Relaxed surfaces of CsTe4Ni20Ta4Cu4 (P4/mmm)

Miller indices refer to the conventional cell with roughly a = 5.1 Å, c = 19.8 Å. A slab's termination, or an adsorbate's site, needn't be the most stable one. Unless it was free, the lattice is the bulk crystal's, which may come from another functional.

A (211) slab (5 Cs, 20 Cu, 100 Ni, 20 Ta and 20 Te atoms), relaxed in r2SCAN+rVV10 with the first 66 atoms held:
165
Lattice="11.571 0 0 -4.6284 19.4897 0 0 0 29.1009" pbc="T T F"
Ta 1.157 4.326 12.425
Ni 6.943 4.359 12.421
Te -1.157 13.462 12.498
Ni 0.579 18.715 12.452
Ni 6.365 18.715 12.452
Cu 1.157 0.962 12.827
Cu 6.943 0.962 12.827
Ni 2.893 6.178 12.786
Ni 8.678 6.178 12.786
Cs 4.628 10.707 12.827
Ni 0.578 15.235 12.869
Ni 6.364 15.235 12.868
Ni 2.892 2.698 13.202
Ni 8.678 2.698 13.203
Te -1.157 7.951 13.157
Ta -3.471 17.087 13.23
Ni 2.314 17.054 13.233
Ta 4.628 4.459 13.574
Ni 10.414 4.496 13.57
Te 2.314 13.599 13.647
Ni -1.736 18.852 13.601
Ni 4.05 18.852 13.602
Ni 0.578 6.316 13.935
Ni 6.364 6.316 13.935
Cu 4.628 1.099 13.976
Cu 10.414 1.099 13.976
Ni -1.735 15.372 14.017
Ni 4.05 15.372 14.017
Te 2.314 8.089 14.306
Ni 0.579 2.836 14.35
Ni 6.365 2.836 14.351
Ta 0 17.229 14.378
Ni 5.786 17.192 14.382
Ni 2.314 4.634 14.719
Ta 8.1 4.601 14.723
Ni -4.05 18.99 14.749
Te 5.786 13.737 14.796
Ni 1.736 18.99 14.75
Cu 2.314 1.237 15.125
Cu 8.1 1.237 15.125
Ni 4.05 6.453 15.084
Ni 9.836 6.453 15.084
Cs 0 10.981 15.125
Ni 1.735 15.51 15.166
Ni 7.521 15.51 15.167
Ni 4.05 2.973 15.501
Ni 9.835 2.973 15.5
Te 5.786 8.226 15.455
Ni -2.314 17.329 15.531
Ta 3.471 17.362 15.527
Ta 0 4.734 15.872
Ni 5.786 4.771 15.868
Te -2.314 13.874 15.944
Ni -0.579 19.127 15.9
Ni 5.206 19.127 15.899
Ni 1.735 6.59 16.233
Ni 7.521 6.59 16.233
Cu 0 1.374 16.274
Cu 5.786 1.374 16.274
Ni -0.578 15.647 16.315
Ni 5.207 15.647 16.315
Ni 1.736 3.111 16.649
Ni 7.521 3.11 16.648
Te 9.257 8.364 16.603
Ni 1.157 17.466 16.68
Ta 6.943 17.504 16.676
Te 6.522 5.556 7.939
Ni 4.707 3.656 8.014
Te 0.378 5.541 8.211
Ni 6.317 1.963 8.739
Ni 0.072 16.598 8.826
Ni 7.977 3.75 9.012
Ta 2.472 3.802 9.078
Ni 1.713 18.443 9.119
Ni 9.737 5.364 9.284
Ni 4.132 5.622 9.332
Te 1.891 14.714 9.259
Cu 2.218 0.532 9.373
Cs -1.627 8.788 9.398
Cu 8.142 0.554 9.474
Te 7.319 14.765 9.575
Ni 4.013 2.108 9.801
Ni 9.818 2.316 9.835
Ni 3.384 16.733 9.835
Ta -2.167 16.724 9.898
Ta 5.78 3.894 10.168
Ni 0.044 3.979 10.176
Ni 5.186 18.417 10.246
Ni -0.621 18.561 10.15
Ni 1.754 5.798 10.413
Ni 7.526 5.819 10.381
Cu 0.014 0.686 10.547
Cu 5.796 0.675 10.598
Ni -0.501 15.018 10.604
Ni 5.096 15.14 10.602
Te 3.407 7.604 10.674
Ni 1.757 2.374 10.9
Ta 1.169 16.91 10.942
Ni 7.546 2.361 10.974
Ni 6.97 16.83 10.981
Ni 3.474 4.175 11.297
Ta 9.253 4.158 11.272
Ni -2.887 18.593 11.279
Ni 2.927 18.627 11.35
Ni -0.57 5.988 11.609
Ni 5.194 6.014 11.621
Cu 3.457 0.811 11.734
Cu 9.319 0.824 11.68
Ni -2.851 15.124 11.7
Ni 2.88 15.081 11.697
Te 6.989 7.738 11.848
Ni 5.205 2.526 12.113
Ni -0.552 2.553 12.075
Ni -1.152 16.948 12.106
Ta 4.623 16.948 12.073
Ta 3.5 4.867 17.029
Ni 9.241 4.887 16.989
Ni -2.89 19.292 16.978
Ni 2.876 19.33 16.996
Cu 9.282 1.515 17.269
Te 1.121 14.154 17.297
Ni 5.218 6.706 17.427
Cu 3.401 1.541 17.468
Ni -0.646 6.7 17.502
Ni -2.903 15.799 17.536
Ni 2.897 15.894 17.533
Ni -0.583 3.205 17.777
Ni 5.213 3.182 17.762
Ta -1.144 17.678 17.831
Ni 4.616 17.68 17.813
Cs 6.906 11.247 17.887
Ni 1.125 4.974 18.036
Ni 5.192 0.008 18.112
Ta 6.962 4.877 18.196
Ni 6.366 19.48 18.155
Te 1.282 8.189 18.278
Ni 8.578 6.746 18.526
Te 4.596 14.302 18.528
Cu 1.195 1.68 18.605
Cu 6.868 1.684 18.701
Ni 8.746 3.201 18.804
Ni 2.906 6.416 18.755
Ni 0.597 16.111 18.78
Ni 6.301 16.084 18.805
Ni -3.508 17.855 18.834
Ni 2.896 3.507 18.944
Ta 2.33 18.044 18.971
Ni 8.751 0.275 19.15
Ta 10.272 5.025 19.247
Ni 4.755 5.024 19.299
Ni -1.751 19.488 19.337
Cu 4.563 1.783 19.631
Cu 10.558 1.824 19.807
Ni 0.634 6.305 19.814
Te 6.252 7.064 19.786
Ni 3.926 16.364 19.842
Ni 0.599 3.702 19.93
Te -3.31 14.838 19.907
Ni -1.712 16.705 19.934
Ta 5.655 18.143 20.058
Ni 0.118 18.212 20.104
Ni 0.628 0.066 20.38
Cs 1.738 12.846 20.712
Ni -3.978 17.051 20.919
Te 1.642 16.514 21.206

A (210) slab (5 Cs, 20 Cu, 100 Ni, 20 Ta and 20 Te atoms), relaxed in r2SCAN+rVV10 with the first 58 atoms held:
165
Lattice="11.571 0 0 0 19.3518 0 0 0 27.9519" pbc="T T F"
Cu 4.628 0 12.241
Cu 10.414 0 12.241
Ta 4.628 3.384 12.241
Ni 10.414 3.421 12.241
Te 10.414 6.901 12.241
Cs 4.628 9.676 12.241
Te 10.414 12.451 12.241
Ni 10.414 15.93 12.241
Ta 4.628 15.968 12.241
Ni 0.579 1.68 12.818
Ni 6.365 1.68 12.819
Ni 0.578 5.184 12.819
Ni 6.364 5.184 12.819
Ni 0.578 14.167 12.819
Ni 6.364 14.167 12.819
Ni 0.579 17.672 12.818
Ni 6.365 17.672 12.819
Cu 2.314 0 13.398
Cu 8.1 0 13.398
Ni 2.314 3.421 13.398
Ta 8.1 3.389 13.398
Te 2.314 6.901 13.398
Te 2.314 12.451 13.398
Ni 2.314 15.93 13.398
Ta 8.1 15.963 13.398
Ni 4.05 1.68 13.977
Ni 9.835 1.68 13.976
Ni 4.05 5.184 13.976
Ni 9.836 5.184 13.976
Ni 4.05 14.167 13.976
Ni 9.836 14.167 13.976
Ni 4.05 17.672 13.977
Ni 9.835 17.672 13.976
Cu 0 0 14.555
Cu 5.786 0 14.555
Ta 0 3.384 14.555
Ni 5.786 3.421 14.555
Te 5.786 6.901 14.555
Cs 0 9.676 14.555
Te 5.786 12.451 14.555
Ni 5.786 15.93 14.555
Ta 0 15.968 14.555
Ni 1.736 1.68 15.134
Ni 7.521 1.68 15.133
Ni 1.735 5.184 15.133
Ni 7.521 5.184 15.134
Ni 1.735 14.167 15.133
Ni 7.521 14.167 15.134
Ni 1.736 17.672 15.134
Ni 7.521 17.672 15.133
Cu 3.471 0 15.712
Cu 9.257 0 15.712
Ta 3.471 3.389 15.712
Ni 9.257 3.421 15.712
Te 9.257 6.901 15.712
Te 9.257 12.451 15.712
Ni 9.257 15.93 15.712
Ta 3.471 15.963 15.712
Ni 8.184 3.311 7.809
Ni 8.184 16.041 7.809
Te 9.992 5.259 8.024
Te 9.992 14.093 8.024
Ni 9.819 1.543 8.328
Te 3.83 5.174 8.281
Te 3.83 14.178 8.281
Ni 9.819 17.809 8.328
Cu 5.704 0 8.765
Ni 11.48 3.324 8.836
Ni 11.48 16.028 8.836
Cu 0.04 0 8.873
Ta 5.933 3.311 8.873
Ta 5.933 16.041 8.873
Ni 7.491 1.538 9.372
Ni 1.713 1.704 9.44
Ni 1.626 4.982 9.393
Ni 7.601 5.086 9.353
Ni 7.601 14.266 9.353
Ni 1.626 14.37 9.393
Ni 1.713 17.648 9.44
Ni 7.491 17.814 9.372
Cs 9.438 9.676 9.497
Cu 3.488 0 9.943
Cu 9.271 0 9.991
Ni 3.496 3.344 9.971
Ta 9.263 3.269 9.967
Ni 3.496 16.008 9.971
Ta 9.263 16.083 9.967
Ni 5.238 5.117 10.448
Ni 5.238 14.235 10.448
Ni 5.224 1.647 10.488
Ni 10.977 5.192 10.483
Ni 10.977 14.16 10.483
Ni 5.224 17.705 10.488
Ni 11.024 1.629 10.566
Ni 11.024 17.723 10.566
Te 6.898 6.901 10.906
Te 6.898 12.45 10.906
Cu 1.222 0 11.09
Cu 6.931 0 11.136
Ta 1.157 3.381 11.08
Ni 6.95 3.382 11.108
Ta 1.157 15.971 11.08
Ni 6.95 15.97 11.108
Ni 2.906 5.161 11.643
Ni 2.906 14.191 11.643
Ni 8.681 1.646 11.716
Ni 2.918 1.673 11.677
Ni 8.661 5.187 11.676
Ni 8.661 14.165 11.676
Ni 2.918 17.679 11.677
Ni 8.681 17.706 11.716
Ni 5.207 1.656 16.224
Ni 5.207 17.696 16.224
Ni 10.969 1.618 16.252
Ni 10.983 5.141 16.317
Ni 10.983 14.211 16.317
Ni 10.969 17.734 16.252
Ni 5.197 5.195 16.368
Ni 5.197 14.157 16.368
Cu 1.182 0 16.716
Ni 1.135 3.373 16.848
Ni 1.135 15.978 16.848
Cu 6.867 0 16.91
Ta 6.956 3.368 16.873
Ta 6.956 15.984 16.873
Te 1.133 6.827 17.103
Te 1.133 12.525 17.103
Cs 6.919 9.676 17.278
Ni 2.886 1.618 17.414
Ni 8.665 1.593 17.385
Ni 2.886 17.733 17.414
Ni 8.665 17.758 17.385
Ni 8.684 5.129 17.501
Ni 8.684 14.223 17.501
Ni 2.827 5.078 17.629
Ni 2.827 14.273 17.629
Ni 4.596 3.312 17.893
Ni 4.596 16.039 17.893
Cu 4.662 0 18.043
Ta 10.414 3.189 18.027
Ta 10.414 16.162 18.027
Cu 10.329 0 18.163
Ni 0.633 1.475 18.43
Ni 0.633 17.877 18.43
Ni 6.355 1.759 18.594
Te 4.751 6.481 18.619
Te 4.751 12.87 18.619
Ni 6.355 17.592 18.594
Ni 0.454 4.958 18.664
Ni 0.454 14.394 18.664
Ni 6.384 4.655 18.803
Ni 6.384 14.697 18.803
Cu 8.028 0 19.092
Ta 2.173 3.194 19.128
Ta 2.173 16.158 19.128
Ni 8.211 3.184 19.156
Ni 8.211 16.168 19.156
Cu 2.442 0 19.263
Cs 2.355 9.676 19.414
Ni 4.081 1.811 19.624
Ni 4.081 17.54 19.624
Ni 4.12 4.37 19.855
Te 9.676 5.127 19.901
Te 9.676 14.224 19.901
Ni 4.12 14.982 19.855

A (212) slab (5 Cs, 20 Cu, 100 Ni, 20 Ta and 20 Te atoms), relaxed in r2SCAN+rVV10 with the first 71 atoms held:
165
Lattice="11.571 0 0 2.3142 19.8976 0 0 0 29.0655" pbc="T T F"
Cu 5.786 2.692 12.21
Cu 11.571 2.692 12.21
Cs 6.943 12.64 12.21
Ni 1.736 4.46 12.382
Ni 7.521 4.46 12.381
Ta 3.471 6.256 12.547
Ni 9.257 6.288 12.539
Ni 5.207 8.138 12.692
Ni 10.993 8.137 12.691
Te 4.628 15.608 12.69
Te 1.157 9.942 12.855
Ni 6.364 17.412 12.853
Ni 12.15 17.412 12.853
Ta 2.314 19.298 12.997
Ni 8.1 19.262 13.006
Ni 1.736 1.193 13.163
Ni 7.521 1.192 13.163
Cu 3.471 2.961 13.335
Cu 9.257 2.961 13.335
Ni 5.206 4.729 13.507
Ni 10.992 4.729 13.508
Ta 6.943 6.521 13.673
Ni 1.157 6.557 13.665
Ni 2.893 8.407 13.818
Ni 8.678 8.407 13.817
Te 8.1 15.877 13.815
Te 4.628 10.211 13.981
Ni 4.049 17.682 13.978
Ni 9.835 17.682 13.979
Ni 11.571 19.531 14.131
Ta 5.786 19.563 14.123
Ni 5.206 1.462 14.288
Ni 10.992 1.462 14.289
Cu 1.157 3.23 14.46
Cu 6.943 3.23 14.46
Cs 2.314 13.179 14.46
Ni 2.893 4.998 14.632
Ni 8.679 4.998 14.633
Ni 4.628 6.827 14.79
Ta 10.414 6.795 14.798
Ni 6.364 8.676 14.942
Ni 12.15 8.676 14.943
Te 11.571 16.147 14.94
Te 8.1 10.48 15.106
Ni 7.522 17.951 15.104
Ni 13.307 17.951 15.103
Ta 9.257 19.836 15.248
Ni 3.471 19.8 15.256
Ni 2.893 1.731 15.413
Ni 8.679 1.731 15.414
Cu 4.628 3.499 15.586
Cu 10.414 3.499 15.586
Ni 6.364 5.267 15.758
Ni 12.149 5.267 15.758
Ta 2.314 7.059 15.924
Ni 8.1 7.096 15.915
Ni 4.049 8.945 16.068
Ni 9.835 8.945 16.068
Te 3.471 16.416 16.066
Te 11.571 10.749 16.231
Ni 5.207 18.22 16.229
Ni 10.992 18.22 16.229
Ni 4.628 0.172 16.382
Ta 10.414 0.203 16.374
Ni 0.578 2 16.539
Ni 6.364 2 16.54
Cu 2.314 3.768 16.711
Cu 8.1 3.768 16.711
Cs 9.257 13.717 16.711
Ni 4.051 5.536 16.883
Ni 9.836 5.536 16.882
Te 8.796 6.911 7.878
Ni 7.085 4.998 8.193
Ni 2.742 6.097 8.213
Cu 6.817 1.808 8.933
Te 2.238 8.452 8.929
Ni 8.648 3.418 9.127
Ni 2.858 3.77 9.108
Ni 10.259 5.242 9.161
Ta 4.775 5.275 9.185
Ni 12.1 6.717 9.217
Ni 6.469 7.148 9.242
Cs 11.702 11.413 9.377
Te 7.671 16.524 9.47
Ni 9.22 18.585 9.74
Ni 8.646 0.465 9.874
Cu 4.513 2.104 9.876
Te 13.108 16.528 9.868
Ni 2.816 0.384 10.006
Cu 10.48 2.137 10.04
Ni 0.567 3.993 10.106
Ni 6.342 3.77 10.177
Ta 8.102 5.577 10.318
Ni 4.102 7.435 10.297
Ni 9.835 7.474 10.299
Ni 2.349 5.672 10.414
Te 5.778 9.245 10.399
Ni 5.319 17.036 10.666
Ni 10.863 16.99 10.728
Ni 12.72 18.785 10.799
Ta 6.945 18.892 10.775
Ni 0.598 0.623 10.979
Ni 6.326 0.726 10.96
Cu 8.121 2.399 11.144
Cu 2.275 2.455 11.094
Ni 4.083 4.145 11.271
Ni 9.855 4.136 11.309
Ni 5.787 5.981 11.428
Ta 11.55 5.96 11.407
Ni 7.511 7.819 11.535
Ni 1.75 7.852 11.468
Te 9.286 9.557 11.565
Ni 2.99 17.22 11.713
Ni 8.671 17.153 11.751
Ni 4.636 19.004 11.945
Ta 10.441 19.053 11.856
Ni 9.862 0.941 12.063
Ni 4.044 0.993 12.064
Ta 5.799 7.327 17.049
Ni 11.551 7.342 17.019
Ni 1.691 9.188 17.232
Ni 7.527 9.229 17.179
Te 6.895 16.756 17.35
Ni 8.672 18.519 17.365
Ta 2.324 0.472 17.521
Ni 8.108 0.467 17.494
Ni 2.866 18.496 17.47
Ni 4.033 2.304 17.613
Ni 9.8 2.308 17.664
Cu 11.563 4.006 17.775
Cu 5.76 4.068 17.827
Ni 7.539 5.738 18.001
Ni 1.731 5.788 18.015
Ni 3.447 7.579 18.14
Ta 9.244 7.497 18.219
Ni 5.288 9.369 18.204
Ni 10.912 9.35 18.31
Te 10.409 17.102 18.491
Ta 5.806 0.847 18.577
Ni 11.569 0.807 18.587
Ni 6.381 18.855 18.587
Ni 12.125 18.915 18.63
Ni 1.778 2.626 18.723
Ni 7.5 2.684 18.757
Cu 3.461 4.367 18.931
Ni 11.06 5.955 19.007
Ni 5.274 6.077 19.019
Cu 9.245 4.355 19.065
Ta 1.057 7.792 19.134
Ni 6.991 7.845 19.172
Te 3.113 9.819 19.303
Cs 4.539 14.702 19.415
Te 8.518 9.896 19.484
Ta 9.084 1.185 19.718
Ni 9.75 19.171 19.663
Ni 4.086 19.274 19.706
Ni 3.502 1.123 19.769
Ni 11.037 2.801 19.817
Ni 5.184 2.885 19.779
Te 2.311 17.585 19.924
Cu 1.174 4.56 20.066
Ni 6.798 1.372 20.723
Ta 1.294 1.531 20.674
Ni 13.358 19.88 20.729
Te 7.352 19.383 21.008

A (214) slab (5 Cs, 20 Cu, 100 Ni, 20 Ta and 20 Te atoms), relaxed in r2SCAN+rVV10 with the first 62 atoms held:
165
Lattice="11.571 0 0 4.6284 21.4518 0 0 0 26.6647" pbc="T T F"
Ni 0.578 0.232 11.524
Ni 6.364 0.233 11.525
Te 6.943 9.721 11.475
Ni 5.207 7.923 11.694
Ni 10.992 7.922 11.694
Ta 15.042 19.893 11.74
Ni 9.257 19.863 11.754
Ta 9.257 6.048 11.949
Ni 3.471 6.082 11.933
Ni 7.521 18.023 11.993
Ni 13.306 18.023 11.993
Ni 1.735 4.262 12.163
Ni 7.521 4.261 12.162
Te 5.786 16.225 12.212
Cu 5.786 2.497 12.365
Cu 11.571 2.497 12.365
Te 10.414 10.22 12.519
Ni 4.051 0.732 12.568
Ni 9.836 0.731 12.568
Ni 2.893 8.422 12.738
Ni 8.678 8.422 12.737
Ta 6.943 20.396 12.782
Ni 12.728 20.363 12.798
Ni 6.943 6.582 12.977
Ta 12.728 6.552 12.991
Ni 5.207 18.523 13.037
Ni 10.993 18.522 13.036
Ni 5.207 4.761 13.206
Ni 10.993 4.761 13.206
Te 9.257 16.724 13.256
Cu 3.471 2.996 13.409
Cu 9.257 2.996 13.409
Cs 11.571 13.722 13.409
Ni 1.735 1.231 13.613
Ni 7.521 1.231 13.612
Te 2.314 10.719 13.563
Ni 6.364 8.921 13.781
Ni 12.149 8.921 13.782
Ni 4.628 20.862 13.842
Ta 10.414 20.892 13.828
Ta 4.628 7.047 14.037
Ni 10.414 7.081 14.02
Ni 8.678 19.022 14.08
Ni 14.464 19.022 14.081
Ni 2.892 5.26 14.25
Ni 8.678 5.26 14.251
Te 12.728 17.224 14.299
Cu 1.157 3.495 14.453
Cu 6.943 3.495 14.453
Te 5.786 11.219 14.607
Ni 5.207 1.73 14.655
Ni 10.993 1.73 14.656
Ni 4.05 9.42 14.825
Ni 9.836 9.42 14.826
Ni 8.1 21.361 14.886
Ta 13.885 21.395 14.869
Ni 2.314 7.58 15.064
Ta 8.1 7.551 15.078
Ni 6.364 19.521 15.124
Ni 12.15 19.521 15.125
Ni 6.365 5.76 15.294
Ni 12.15 5.759 15.293
Te 8.438 5.805 7.514
Cs 7.958 9.533 7.756
Te 5.142 15.96 7.767
Ni 6.893 17.96 7.805
Cu 3.456 0.54 8.289
Cu 9.189 0.522 8.379
Ni 6.348 20.303 8.528
Ni 10.376 18.555 8.646
Ni 12.093 20.234 8.55
Ni 6.293 6.24 8.655
Ni 12.103 6.214 8.687
Te 9.004 16.473 8.675
Ni 14.513 16.782 8.767
Ta 4.653 18.523 8.756
Ta 10.442 4.39 8.945
Ni 4.615 4.534 8.922
Cu 6.905 1.048 9.195
Ni 2.881 2.766 9.177
Ni 8.616 2.78 9.185
Te 11.491 8.582 9.232
Cu 1.182 1.079 9.279
Ni 4.12 6.852 9.533
Ni 9.82 20.777 9.474
Ni 15.647 20.787 9.486
Ni 9.806 6.779 9.561
Ni 12.19 17.315 9.624
Ta 8.115 19.004 9.642
Ni 13.929 18.992 9.641
Ta 2.4 5.054 9.838
Ni 8.109 5.034 9.923
Ni 6.356 17.033 9.929
Ni 6.395 3.262 10.123
Ni 12.212 3.29 10.131
Cu 4.668 1.563 10.237
Cu 10.472 1.601 10.17
Te 3.515 9.099 10.297
Ni 7.536 21.241 10.515
Ni 13.315 21.243 10.547
Ni 1.725 7.398 10.604
Ni 7.526 7.372 10.656
Cs 4.635 12.957 10.693
Ta 11.569 19.401 10.703
Te 13.634 15.763 10.833
Ni 5.794 19.38 10.764
Ta 5.769 5.543 10.898
Ni 11.575 5.559 10.921
Ni 9.851 17.525 10.916
Ni 4.016 17.525 10.959
Ni 4.047 3.749 11.167
Ni 9.851 3.753 11.162
Cu 2.326 2.001 11.38
Cu 8.095 1.992 11.377
Cu 10.413 4.013 15.446
Cu 4.609 4.009 15.451
Te 4.575 17.815 15.483
Ni 2.899 2.251 15.648
Ni 8.656 2.243 15.654
Ni 7.551 9.922 15.848
Ni 6.936 0.44 15.899
Ta 1.179 0.46 15.92
Ni 13.271 9.925 15.9
Te 9.494 11.688 15.976
Cs 6.924 14.586 15.95
Ni 5.761 8.047 16.055
Ta 11.569 8.025 16.122
Ni 9.845 20.059 16.214
Ni 15.607 20.121 16.199
Ni 9.789 6.192 16.348
Ni 4.013 6.198 16.352
Te 8.058 18.359 16.524
Cu 2.274 4.43 16.554
Ni 6.322 2.731 16.688
Ni 12.131 2.738 16.697
Cu 8.095 4.411 16.666
Ni 10.403 0.97 16.897
Ni 5.222 10.418 16.88
Ta 4.551 0.965 16.983
Ta 3.437 8.48 17.142
Ni 9.204 8.479 17.154
Ni 10.964 10.146 17.163
Ni 1.743 6.668 17.345
Ni 7.522 6.675 17.326
Ni 7.462 20.611 17.288
Ni 13.333 20.672 17.264
Cu 5.802 4.93 17.492
Ni 4.076 3.234 17.634
Ni 9.911 3.186 17.613
Cu 11.583 4.959 17.564
Te 11.647 18.867 17.582
Ni 2.334 1.478 17.895
Ta 8.061 1.594 17.868
Ta 6.9 8.934 18.045
Ni 8.616 10.683 18.041
Ni 11.027 21.228 18.135
Ni 11.01 7.21 18.242
Ni 12.753 8.878 18.182
Te 2.498 10.97 18.184
Ni 5.289 21.23 18.17
Ni 5.209 7.167 18.287
Ni 4.645 9.495 18.994
Te 6.414 11.489 19.041
Cs 15.125 17.925 19.167
Te 10.081 0.202 19.309

A (210) slab (5 Cs, 20 Cu, 100 Ni, 20 Ta and 20 Te atoms), relaxed in r2SCAN+rVV10 with the first 66 atoms held:
165
Lattice="11.571 0 0 0 19.3518 0 0 0 27.3729" pbc="T T F"
Ni 5.207 1.68 11.661
Ni 10.993 1.68 11.662
Ni 5.207 5.184 11.662
Ni 10.992 5.184 11.662
Ni 5.207 14.167 11.662
Ni 10.992 14.167 11.662
Ni 5.207 17.672 11.661
Ni 10.993 17.672 11.662
Cu 1.157 0 12.24
Cu 6.943 0 12.24
Ta 1.157 3.389 12.24
Ni 6.943 3.421 12.24
Te 6.943 6.901 12.24
Te 6.943 12.451 12.24
Ni 6.943 15.93 12.24
Ta 1.157 15.963 12.24
Ni 2.892 1.68 12.819
Ni 8.678 1.68 12.819
Ni 2.893 5.184 12.819
Ni 8.678 5.184 12.818
Ni 2.893 14.167 12.819
Ni 8.678 14.167 12.818
Ni 2.892 17.672 12.819
Ni 8.678 17.672 12.819
Cu 4.628 0 13.397
Cu 10.414 0 13.397
Ta 4.628 3.384 13.397
Ni 10.414 3.421 13.397
Te 10.414 6.901 13.397
Cs 4.628 9.676 13.397
Te 10.414 12.451 13.397
Ni 10.414 15.93 13.397
Ta 4.628 15.968 13.397
Ni 0.579 1.68 13.975
Ni 6.365 1.68 13.976
Ni 0.578 5.184 13.976
Ni 6.364 5.184 13.976
Ni 0.578 14.167 13.976
Ni 6.364 14.167 13.976
Ni 0.579 17.672 13.975
Ni 6.365 17.672 13.976
Cu 2.314 0 14.554
Cu 8.1 0 14.554
Ni 2.314 3.421 14.554
Ta 8.1 3.389 14.554
Te 2.314 6.901 14.554
Te 2.314 12.451 14.554
Ni 2.314 15.93 14.554
Ta 8.1 15.963 14.554
Ni 4.05 1.68 15.134
Ni 9.835 1.68 15.133
Ni 4.05 5.184 15.133
Ni 9.836 5.184 15.133
Ni 4.05 14.167 15.133
Ni 9.836 14.167 15.133
Ni 4.05 17.672 15.134
Ni 9.835 17.672 15.133
Cu 0 0 15.712
Cu 5.786 0 15.712
Ta 0 3.384 15.712
Ni 5.786 3.421 15.712
Te 5.786 6.901 15.712
Cs 0 9.676 15.712
Te 5.786 12.451 15.712
Ni 5.786 15.93 15.712
Ta 0 15.968 15.712
Ni 4.784 3.263 7.771
Ni 4.784 16.088 7.771
Te 6.506 5.215 7.968
Te 6.506 14.137 7.968
Ni 0.465 4.408 8.1
Ni 0.465 14.944 8.1
Ni 6.325 1.452 8.307
Ni 0.548 1.852 8.327
Ni 0.548 17.499 8.327
Ni 6.325 17.9 8.307
Cs 2.247 9.676 8.519
Cu 2.16 0 8.671
Cu 8.206 0 8.832
Ni 7.955 3.242 8.758
Ta 2.471 3.254 8.786
Ta 2.471 16.098 8.786
Ni 7.955 16.11 8.758
Ni 9.777 4.704 9.166
Ni 9.777 14.648 9.166
Ni 4.023 1.5 9.34
Ni 9.842 1.786 9.337
Ni 4.154 5.076 9.288
Ni 4.154 14.275 9.288
Ni 9.842 17.566 9.337
Ni 4.023 17.852 9.34
Te 11.429 6.508 9.376
Te 11.429 12.843 9.376
Cu 11.542 0 9.879
Ta 5.787 3.262 9.947
Ta 5.787 16.09 9.947
Cu 5.8 0 10.021
Ni 0.021 3.354 10.059
Ni 0.021 15.998 10.059
Ni 1.771 5.113 10.35
Ni 1.771 14.239 10.35
Ni 7.506 5.157 10.434
Ni 7.506 14.195 10.434
Ni 1.762 1.631 10.508
Ni 7.56 1.612 10.549
Ni 1.762 17.721 10.508
Ni 7.56 17.74 10.549
Cs 9.281 9.676 10.697
Te 3.473 6.851 10.885
Te 3.473 12.501 10.885
Cu 9.342 0 11.033
Cu 3.469 0 11.142
Ni 3.473 3.398 11.101
Ta 9.232 3.379 11.071
Ni 3.473 15.953 11.101
Ta 9.232 15.973 11.071
Ni 7.494 1.629 16.256
Ni 1.713 1.672 16.261
Ni 7.529 5.145 16.306
Ni 1.715 5.16 16.301
Ni 1.715 14.192 16.301
Ni 7.529 14.206 16.306
Ni 1.713 17.68 16.261
Ni 7.494 17.722 16.256
Cu 9.281 0 16.746
Cu 3.423 0 16.853
Ta 3.47 3.379 16.862
Ni 9.23 3.369 16.85
Ta 3.47 15.972 16.862
Ni 9.23 15.983 16.85
Te 9.278 6.874 17.087
Te 9.278 12.477 17.087
Ni 5.202 1.618 17.395
Ni 11.002 1.637 17.442
Ni 5.214 5.176 17.443
Ni 5.214 14.176 17.443
Ni 5.202 17.734 17.395
Ni 11.002 17.715 17.442
Ni 10.94 5.089 17.531
Ni 10.94 14.263 17.531
Cu 1.157 0 17.998
Ta 6.924 3.217 18.041
Ni 1.136 3.335 17.987
Ni 1.136 16.017 17.987
Ta 6.924 16.134 18.041
Cu 6.89 0 18.126
Ni 8.739 1.53 18.437
Ni 8.739 17.821 18.437
Ni 2.928 1.684 18.491
Ni 2.976 5.037 18.501
Cs 6.734 9.676 18.481
Ni 2.976 14.315 18.501
Ni 2.928 17.667 18.491
Ni 8.583 4.966 18.618
Ni 8.583 14.386 18.618
Ta 10.319 3.264 19.029
Ta 10.319 16.088 19.029
Cu 4.623 0 19.066
Ni 4.662 3.309 19.069
Ni 4.662 16.042 19.069
Cu 10.476 0 19.17
Te 0.803 5.157 19.696
Te 0.803 14.194 19.696
Te 6.165 5.238 19.84
Te 6.165 14.114 19.84
